Relaxed structures: Im-3m Mo(111) on P-3m1 CaMg2Sb2(0001)

1 cell of Mo(111) on 1 of CaMg2Sb2(0001), with [01-1] along [11-20]; the film is strained by +4.5% and +4.5% in the plane and −3.0% along its normal. The learned potential PET-MAD placed the film on the substrate, for up to three pairs of terminations. DFT then relaxed up to 6 Å on each side of the interface, with the rest of the substrate held and the rest of the film rigid, and the same atoms of each slab alone.

The strained slab of Im-3m Mo(111) alone (Mo13), relaxed in r2SCAN+rVV10:
13
Lattice="4.6518 0 0 -2.3259 4.0286 0 0 0 24" pbc="T T F"
Mo 4.56 0.033 7
Mo 2.286 1.345 7.714
Mo -0.054 2.696 8.389
Mo 4.605 0.007 9.373
Mo 2.292 1.342 10.226
Mo -0.043 2.691 11.083
Mo 2.299 4.023 11.98
Mo 2.3 1.338 12.929
Mo -0.024 2.682 13.793
Mo 2.302 4.023 14.677
Mo 2.303 1.339 15.594
Mo -0.023 2.682 16.295
Mo 2.309 4.025 17.038
